Relaxed crystal structures

Cs2SnGeCl6 (R3m), relaxed in r2SCAN+rVV10:
{"group": "R3m", "cell": {"a": 7.762, "c": 18.556}, "sites": [["Cs", "3a", 0, 0, 0.255], ["Cs", "3a", 0, 0, 0.7552], ["Sn", "3a", 0, 0, 0.0053], ["Ge", "3a", 0, 0, 0.5092], ["Cl", "9b", 0.1582, 0.8418, 0.0845], ["Cl", "9b", 0.8165, 0.1835, 0.9147]]}

Cs3Sn2I2Br5 (I4/mmm), relaxed in r2SCAN+rVV10:
{"group": "I4/mmm", "cell": {"a": 5.768, "c": 30.272}, "sites": [["Cs", "2a", 0, 0, 0], ["Cs", "4e", 0, 0, 0.1745], ["Sn", "4e", 0, 0, 0.4034], ["I", "4e", 0, 0, 0.3002], ["Br", "2b", 0, 0, 0.5], ["Br", "8g", 0, 0.5, 0.0919]]}
